Relaxed structures: amorphous Hf72Mg28 oxide

A learned potential made each cell by melting and quenching, and DFT then relaxed it at 0 K.

A cell of the glass, with its volume free (Hf26Mg10O62), relaxed in r2SCAN+rVV10:
98
Lattice="10.7383 0 0 0 10.7383 0 0 0 10.7383" pbc="T T T"
Mg 6.369 8.559 0.041
Hf 1.973 4.76 0.115
O 1.298 6.756 0.108
O 6.92 6.572 0.177
Hf 5.154 5.435 0.287
O 1.646 0.37 0.41
O 0.984 2.896 0.529
O 3.847 3.922 0.77
O 9.289 1.843 0.962
Hf 5.116 2.345 1.011
O 4.51 7.136 1.207
Hf 0.103 8.226 1.256
O 2.088 8.693 1.435
O 6.287 4.303 1.626
Hf 8.142 5.577 1.58
Hf 0.29 1.011 1.698
O 4.427 0.754 1.961
O 6.826 1.488 2.019
O 9.832 6.654 1.997
O 6.381 9.088 1.982
O 1.832 5.071 2.098
O 10.185 9.943 2.081
Mg 2.9 10.329 2.129
O 9.24 4.086 2.405
Hf 8.298 2.396 3.095
O 7.094 6.424 3.136
Hf 5.293 7.728 3.118
Hf 5.898 10.689 3.11
O 1.665 0.706 3.152
Mg 0.055 5.165 3.154
O 4.106 9.346 3.49
O 10.008 1.487 3.587
Mg 5.941 4.625 3.626
O 4.374 3.341 3.691
Hf 2.952 4.749 3.751
O 4.488 6.037 3.829
Mg 9.542 10.25 4.096
O 7.698 0.294 4.218
O 1.186 3.565 4.158
O 7.425 3.579 4.4
O 1.535 6.131 4.524
O 9.769 8.35 4.5
Mg 8.04 7.416 4.629
Hf 1.037 1.619 4.841
O 6.287 8.544 4.779
O 5.191 0.667 4.93
O 9.941 5.539 5.23
Mg 3.571 10.088 5.314
Mg 4.228 2.408 5.446
Hf 0.478 7.515 5.549
O 2.71 1.151 5.703
Mg 8.217 4.685 5.842
O 1.861 8.979 5.821
O 10.683 0.245 5.976
O 2.917 4.239 5.996
Hf 0.859 4.57 6
Hf 6.718 0.109 6.143
O 7.306 6.402 6.186
O 10.648 2.852 6.294
O 7.852 1.702 6.649
Hf 5.942 7.754 6.773
O 7.748 9.329 6.9
O 4.8 9.561 6.92
O 5.115 3.245 7.064
O 4.51 6.474 7.125
O 1.175 6.099 7.244
O 10.511 8.239 7.338
Hf 9.691 1.479 7.451
Hf 1.077 9.805 7.51
O 7.988 4.21 7.723
Hf 3.924 4.711 7.785
O 5.982 0.816 7.995
O 2.485 0.341 8.302
Hf 6.685 2.728 8.322
O 10.055 10.467 8.413
O 9.157 6.802 8.685
O 6.722 7.694 8.656
Hf 8.697 8.892 8.668
Hf 4.413 10.594 8.716
O 0.317 2.194 8.825
Hf 7.537 5.774 8.923
O 1.933 8.448 8.902
Hf 0.402 6.871 8.956
O 8.582 2.024 9.125
O 2.687 3.652 9.077
O 5.705 4.685 9.158
O 0.267 4.881 9.642
Hf 2.099 1.777 9.739
O 3.486 5.997 9.834
O 4.074 1.372 10.095
O 4.575 9.172 10.07
O 7.658 9.858 10.06
Hf 9.886 3.223 10.201
O 10.168 8.433 10.196
O 6.419 2.285 10.282
O 8.451 4.651 10.448
Hf 3.043 7.913 10.58
Mg 7.822 0.941 10.708

A cell of the glass, with its volume free (Hf26Mg10O62), relaxed in r2SCAN+rVV10:
98
Lattice="10.6131 0 0 0 10.6131 0 0 0 10.6131" pbc="T T T"
O 1.419 2.255 0.003
Mg 7.654 0.648 0.062
O 9.445 7.573 0.134
O 3.184 0.238 0.331
O 6.166 9.794 0.341
O 9.311 2.277 0.4
Hf 0.245 3.794 0.508
Mg 0.02 0.779 0.59
O 3.425 8.436 0.721
Hf 5.367 5.47 0.818
O 0.521 5.769 1.003
Hf 2.282 6.768 0.985
Hf 3.142 2.214 1.143
O 6.605 1.991 1.2
O 9.107 10.336 1.223
Mg 8.864 6.074 1.358
Hf 8.109 3.191 1.738
O 7.699 7.943 1.687
O 1.088 8.451 1.804
O 4.577 3.538 1.976
Hf 9.615 8.656 2.002
O 1.908 3.596 2.112
O 7.178 5.052 2.051
O 3.883 6.084 2.195
Mg 6.01 8.876 2.151
Hf 2.608 9.876 2.156
O 1.229 0.923 2.32
O 9.966 3.589 2.522
O 3.884 1.045 2.649
Hf 5.66 1.893 3.02
O 4.195 9.077 3.061
O 9.313 6.566 3.211
O 6.394 10.599 3.343
O 7.77 2.186 3.538
Hf 3.353 4.335 3.529
O 5.816 7.352 3.483
Hf 0.581 2.441 3.682
O 2.085 6.023 3.812
Hf 7.414 6.324 3.912
O 9.256 9.359 3.866
Hf 3.733 7.314 4.052
Mg 0.22 5.908 4.339
O 2.01 9.106 4.309
Hf 8.069 0.27 4.531
O 2.223 3.021 4.649
O 4.885 3.02 4.568
O 10.218 0.996 4.7
Mg 5.168 9.788 4.696
O 4.461 5.531 4.795
O 7.319 4.562 4.944
Hf 0.274 9.508 5.198
O 10.391 4.013 5.254
O 10.552 7.509 5.479
O 3.952 0.3 5.703
O 7.419 7.063 5.795
O 4.371 8.187 5.765
O 6.77 9.809 5.761
Mg 3.432 2.125 5.941
Hf 8.589 3.258 6.15
Hf 5.575 4.432 6.085
O 7.771 1.453 6.179
O 9.162 9.611 6.649
Hf 3.179 9.501 6.802
Hf 9.129 7.34 6.878
O 1.262 9.976 6.908
O 2.108 5.463 7.082
Mg 5.904 7.592 7.08
O 4.62 3.054 7.196
Hf 0.751 3.945 7.268
O 1.964 2.331 7.402
O 7.101 3.864 7.47
O 5.067 5.825 7.499
O 9.752 2.784 7.611
O 9.667 5.473 7.591
Hf 7.396 10.487 7.577
O 10.415 7.912 8.28
O 3.702 8.112 8.344
Mg 10.341 9.798 8.316
O 3.749 0.03 8.401
O 6.129 9.09 8.413
Hf 3.287 6.148 8.474
O 7.775 6.989 8.571
O 6.718 1.271 8.922
Hf 5.609 2.86 8.901
Mg 7.864 5.008 8.88
Hf 2.247 1.223 9.039
O 8.492 9.937 9.226
O 0.842 4.446 9.269
Hf 10.508 6.349 9.466
O 0.772 0.075 9.57
O 1.774 6.999 9.679
O 3.91 2.468 9.882
Hf 4.476 9.373 9.882
O 6.322 4.331 10.047
Hf 7.521 8.293 10.11
O 3.616 5.415 10.366
O 9.066 4.835 10.488
O 5.796 7.19 10.59

A cell of the glass, with its volume free (Hf26Mg10O62), relaxed in r2SCAN+rVV10:
98
Lattice="10.6552 0 0 0 10.6552 0 0 0 10.6552" pbc="T T T"
Hf 8.725 8.176 0.201
O 2.653 8.724 0.237
Hf 0.006 1.395 0.253
O 5.017 2.784 0.299
O 6.646 7.763 0.34
O 2.131 0.889 0.72
O 4.941 5.784 0.977
Mg 3.088 6.926 1.044
O 7.834 9.998 1.015
O 10.56 3.305 1.066
O 4.985 10.65 1.077
O 2.801 3.744 1.174
O 8.126 4.504 1.3
O 1.378 6.277 1.701
Hf 3.218 9.952 1.76
O 10.032 0.457 1.926
Hf 4.682 3.993 1.898
Hf 1.157 4.38 2.14
O 9.391 8.076 2.135
Mg 6.153 6.834 2.224
O 3.463 7.981 2.733
O 6.38 3.159 2.773
Mg 5.502 1.27 2.918
Hf 8.409 9.67 2.912
Mg 0.023 6.92 3.016
O 6.489 8.55 3.003
O 1.793 10.409 3.121
Hf 8.216 3.999 3.236
O 10.115 4.929 3.266
O 4.056 2.651 3.53
Hf 0.26 1.185 3.601
O 1.343 2.952 3.632
O 4.641 5.437 3.589
O 7.278 5.768 3.631
O 4.345 10.413 3.638
O 7.055 0.348 3.795
O 9.257 2.313 4.073
O 1.745 5.715 4.253
Hf 3.422 6.743 4.36
O 9.722 10.403 4.449
Mg 5.54 3.889 4.707
Hf 5.907 9.38 4.68
O 8.121 8.598 4.801
O 9.966 6.911 4.942
Hf 2.704 10.109 4.919
Hf 2.75 2.533 5.141
O 1.361 0.923 5.331
Hf 0.136 4.947 5.289
O 1.39 8.584 5.253
O 7.005 2.766 5.399
Hf 7.77 6.578 5.431
O 4.063 8.594 5.435
Hf 8.167 1.086 5.507
O 8.789 4.698 5.599
O 3.964 3.861 5.898
Hf 9.991 8.811 5.855
O 3.792 0.934 6.065
O 6.247 7.856 6.193
O 1.193 3.475 6.288
O 6.462 10.631 6.288
O 6.364 5.183 6.413
O 3.53 6.339 6.48
Mg 1.836 7.438 6.804
O 8.95 10.192 6.879
O 0.765 5.855 7.117
Hf 7.733 3.757 7.211
O 8.667 7.332 7.166
O 8.574 1.972 7.28
Hf 4.609 7.852 7.483
Mg 7.433 9.014 7.463
Hf 4.637 4.667 7.56
Hf 5.188 0.906 7.672
O 0.319 8.375 7.678
O 5.666 2.874 7.821
O 9.524 4.41 8.116
O 2.822 8.579 8.063
Hf 1.113 4.031 8.27
Hf 10.052 6.643 8.507
O 5.516 9.35 8.463
Mg 8.802 0.529 8.667
O 5.109 6.343 8.674
O 3.106 3.992 8.757
O 3.69 0.909 8.953
O 6.64 0.801 9.238
O 7.243 4.246 9.283
O 8.121 9.28 9.292
Hf 1.345 9.179 9.358
O 1.141 2.461 9.473
O 0.014 10.648 9.472
O 0.403 5.21 9.774
O 8.579 6.338 9.941
Mg 6.721 2.535 10.03
O 8.902 2.148 10.11
Mg 6.448 5.971 10.094
O 10.645 7.91 10.094
Hf 3.12 2.303 10.207
Hf 9.187 4.244 10.292
Hf 6.263 9.799 10.392

A cell of the glass, with its volume free (Hf26Mg10O62), relaxed in r2SCAN+rVV10:
98
Lattice="10.5329 0 0 0 10.5329 0 0 0 10.5329" pbc="T T T"
Hf 4.308 6.27 0.113
O 8.873 0.256 0.334
Hf 10.185 1.742 0.349
O 0.866 3.587 0.323
Mg 1.387 6.1 0.497
Hf 2.173 9.488 0.461
Mg 9.557 8.874 0.676
O 2.738 7.622 0.791
O 6.103 1.811 0.914
O 3.433 2.651 0.961
Mg 6.798 7.634 1.334
O 9.041 2.952 1.556
Hf 9.115 5.035 1.563
O 6.441 9.655 1.618
O 10.383 6.589 1.724
O 3.204 0.149 1.884
O 2.658 5.307 1.857
O 5.082 6.707 1.925
O 0.711 9.391 1.898
Hf 1.988 3.525 2.126
O 0.721 1.592 2.203
O 7.549 5.843 2.233
Hf 4.637 1.656 2.294
O 8.56 8.524 2.434
Mg 3.229 6.968 2.904
Mg 5.928 5.423 3.221
O 0.322 4.109 3.307
Hf 1.731 0.05 3.413
Hf 9.685 2.336 3.402
O 8.181 0.99 3.497
O 3.176 2.604 3.507
O 5.626 3.238 3.515
Hf 10.098 7.767 3.519
Hf 7.324 9.7 3.504
O 3.144 8.889 3.815
O 5.567 0.537 3.891
O 1.414 6.812 4.015
O 8.286 3.515 4.203
O 4.109 5.707 4.236
O 0.629 9.238 4.407
O 0.357 1.347 4.734
O 9.473 6.157 4.724
Hf 6.867 2.098 4.837
O 6.142 8.637 4.828
Hf 4.181 3.895 5.009
Hf 0.764 5.229 5.046
O 8.726 8.886 5.008
Hf 4.371 9.761 5.111
O 6.449 5.383 5.191
O 2.728 0.552 5.281
O 2.174 3.783 5.53
Mg 1.958 8.105 5.536
Mg 10.142 10.18 5.739
Hf 8.219 4.849 5.8
Mg 5.076 6.625 5.923
O 7.721 0.467 5.969
O 5.151 2.308 6.051
O 3.781 8.183 6.348
Hf 1.502 2.046 6.363
O 10.184 4.11 6.42
O 7.714 2.927 6.535
O 1.312 6.456 6.691
Hf 7.405 8.988 6.662
O 4.18 4.977 6.789
O 5.35 10.085 6.936
O 0.873 9.105 6.964
O 10.469 1.014 7.267
O 6.215 7.479 7.46
O 8.801 7.786 7.611
Hf 8.405 1.414 7.721
O 2.801 1.374 7.816
O 8.295 5.263 7.777
Hf 4.961 1.392 7.899
Hf 2.64 5.399 7.917
O 1.447 3.566 8.088
Hf 0.133 7.742 8.156
Hf 4.546 8.664 8.384
O 7.791 10.12 8.389
Mg 1.351 10.436 8.372
Hf 9.989 4.398 8.591
O 3.529 6.935 8.749
O 6.794 1.879 8.886
O 9.443 2.548 9.149
O 4.448 2.891 9.062
O 0.651 5.994 9.132
Hf 7.304 6.573 9.103
O 2.85 9.43 9.098
O 5.134 10.455 9.403
Hf 2.556 2.728 9.64
O 0.413 8.898 9.758
O 2.977 4.826 9.86
O 6.001 5.231 10.006
O 5.59 7.781 9.973
O 1.397 0.977 10.102
Mg 6.075 3.294 10.069
O 8.809 5.103 10.165
Hf 6.831 0.162 10.449
O 8.151 7.768 10.375

A cell of the glass, with its volume free (Hf26Mg10O62), relaxed in r2SCAN+rVV10:
98
Lattice="10.5591 0 0 0 10.5591 0 0 0 10.5591" pbc="T T T"
O 10.039 3.715 0.124
Hf 9.246 7.544 0.211
Mg 0.698 10.281 0.163
Mg 2.976 7.876 0.313
Hf 4.922 1.541 0.795
O 7.965 6.062 0.774
O 1.855 4.286 0.888
O 0.152 6.306 1.211
O 6.568 0.38 1.315
Hf 3.862 4.422 1.333
Hf 0.611 2.458 1.46
O 7.634 3.571 1.486
O 3.172 6.372 1.622
Mg 9.202 4.775 1.699
O 9.8 1.02 1.764
O 6.075 8.394 1.891
O 8.825 8.538 1.883
O 3.428 8.822 1.942
O 0.883 9.622 2.023
Mg 8.011 1.658 2.074
O 5.197 3.155 2.191
O 4.281 0.629 2.556
O 1.844 1.573 2.75
O 0.023 3.912 2.845
Hf 1.561 5.626 2.838
O 5.72 5.908 2.751
Hf 7.566 7.242 2.927
Hf 4.304 7.426 3.094
O 2.918 4.229 3.172
Hf 5.892 10.124 3.171
Hf 2.505 10.193 3.153
Hf 6.592 4.152 3.336
Hf 9.814 9.814 3.268
O 8.289 5.406 3.43
O 7.87 0.113 3.501
O 8.048 2.774 3.955
O 0.189 6.092 4.189
O 2.808 6.744 4.185
Mg 2.369 2.752 4.344
O 6.24 8.095 4.299
O 8.879 8.17 4.296
O 4.027 9.197 4.379
O 0.926 9.119 4.569
O 5.89 0.818 4.748
Hf 9.702 4.174 4.779
O 9.863 0.552 4.989
O 2.463 0.727 5.126
O 6.262 4.649 5.256
Hf 7.893 1.206 5.381
O 0.987 3.753 5.403
O 3.955 2.873 5.546
Hf 10.159 7.334 5.591
Mg 2.875 7.929 5.801
Hf 4.32 0.895 6.008
Hf 0.863 0.01 6.2
O 9.27 5.628 6.185
O 9.042 2.808 6.306
Hf 6.091 8.447 6.292
O 7.56 10.038 6.427
Hf 5.272 3.831 6.684
O 1.346 6.845 6.718
Mg 1.776 4.894 6.77
O 6.252 2.109 6.862
O 4.55 7.127 6.863
O 10.176 8.972 7.048
O 4.865 9.801 7.023
O 2.208 9.299 7.171
O 7.603 7.642 7.291
O 0.872 1.496 7.586
Mg 7.929 5.706 7.558
O 3.501 4.41 7.803
O 3.624 1.316 7.915
Hf 9.752 2.704 8.147
O 6.1 5.144 8.149
Hf 8.386 9.427 8.267
O 0.952 3.966 8.402
Hf 1.021 8.096 8.43
O 8.801 1.021 8.465
Mg 6.848 1.487 8.585
Mg 3.603 9.886 8.603
O 8.352 4.123 8.74
Hf 4.373 6.162 8.679
Hf 2.403 2.479 8.858
O 6.676 10.223 8.969
O 10.147 6.623 9.093
O 2.316 6.49 9.367
O 10.029 9.157 9.646
O 4.626 7.953 9.658
O 7.62 8.172 9.814
O 2.045 9.17 9.769
O 6.242 2.539 10.043
Hf 0.71 5.199 10.05
Hf 6.98 4.377 10.246
O 1.263 1.562 10.269
O 4.419 10.532 10.287
O 3.62 2.851 10.494
O 5.109 5.249 10.463
Hf 5.979 9.195 10.519

A cell of the glass, with its volume free (Hf26Mg11O63), relaxed in r2SCAN+rVV10:
100
Lattice="10.6026 0 0 0 10.6026 0 0 0 10.6026" pbc="T T T"
O 4.454 1.28 0.129
Hf 9.304 9.809 0.199
O 7.392 0.484 0.375
O 10.554 8.178 0.413
Hf 7.43 2.641 0.631
Hf 0.244 2.768 0.701
O 6.338 4.385 0.726
O 2.393 9.824 0.688
O 5.324 9.065 0.753
Mg 7.172 6.162 0.901
O 2.082 1.73 1.165
O 10.307 0.602 1.334
O 2.808 6.52 1.504
O 8.223 8.699 1.521
O 9.018 3.167 1.709
Hf 4.341 7.741 1.879
Hf 4.064 1.925 2.026
Hf 6.665 9.927 2.094
Mg 9.722 7.356 2.206
O 6.2 2.464 2.278
O 0.834 3.709 2.328
O 5.706 6.339 2.294
Hf 1.448 0.005 2.371
O 3.936 3.89 2.421
O 8.328 5.896 2.482
Mg 2.261 4.984 2.731
O 5.159 0.419 2.848
Hf 5.842 4.389 2.998
O 3.101 8.836 3.032
O 0.388 8.874 2.998
O 0.445 6.143 3.199
Hf 9.67 4.406 3.299
O 7.918 0.306 3.422
O 2.9 0.928 3.375
O 5.724 8.643 3.468
Mg 7.011 7.09 3.723
O 0.37 0.702 3.994
O 7.639 3.699 4.033
Hf 9.549 9.955 4.015
Hf 1.722 7.548 4.083
O 8.701 8.04 4.097
Mg 6.887 1.827 4.153
O 3.117 6.061 4.223
Hf 4.193 10.056 4.402
O 4.99 3.297 4.816
O 10.553 3.392 4.799
O 6.026 5.664 4.867
Mg 1.346 1.976 5.149
O 9.089 5.527 5.205
O 5.942 0.525 5.345
O 2.349 9.1 5.313
O 3.399 0.963 5.684
Hf 4.101 5.117 5.714
O 0.826 6.785 5.788
Hf 7.498 4.567 5.949
Hf 9.423 7.384 5.917
O 10.019 9.333 5.854
Mg 0.458 4.74 6.032
O 2.407 3.828 6.078
O 6.939 2.692 6.405
O 4.596 9.327 6.431
Hf 4.919 2.008 6.558
O 7.57 8.069 6.606
O 0.996 0.802 6.905
Hf 6.526 9.837 6.864
Hf 2.668 10.157 6.989
O 3.75 6.465 7.105
O 8.467 0.464 7.163
O 8.973 3.827 7.394
O 4.618 3.871 7.467
Mg 1.819 6.834 7.5
O 6.734 5.514 7.68
Hf 10.224 10.184 7.678
O 9.406 6.59 7.797
O 1.149 8.738 7.817
O 6.028 0.859 8.026
O 0.994 4.991 7.976
O 3.373 1.64 8.079
Hf 7.943 2.178 8.059
Hf 2.548 3.57 8.161
Hf 7.516 7.287 8.593
Mg 4.38 7.736 8.613
O 6.081 8.848 8.606
O 3.309 9.743 8.928
Hf 9.741 4.903 9.009
O 8.796 9.095 8.983
O 6.61 2.974 9.336
Hf 5.52 4.694 9.276
O 2.556 7.098 9.373
O 1.401 2.517 9.472
O 0.439 10.503 9.558
O 3.544 4.437 9.706
O 9.145 2.743 9.776
O 5.764 6.625 9.813
Mg 5.58 10.428 9.797
Hf 2.639 0.924 9.927
Hf 1.524 8.681 9.918
O 8.375 6.02 9.998
Mg 2.19 5.599 10.526
O 0.395 4.735 10.559
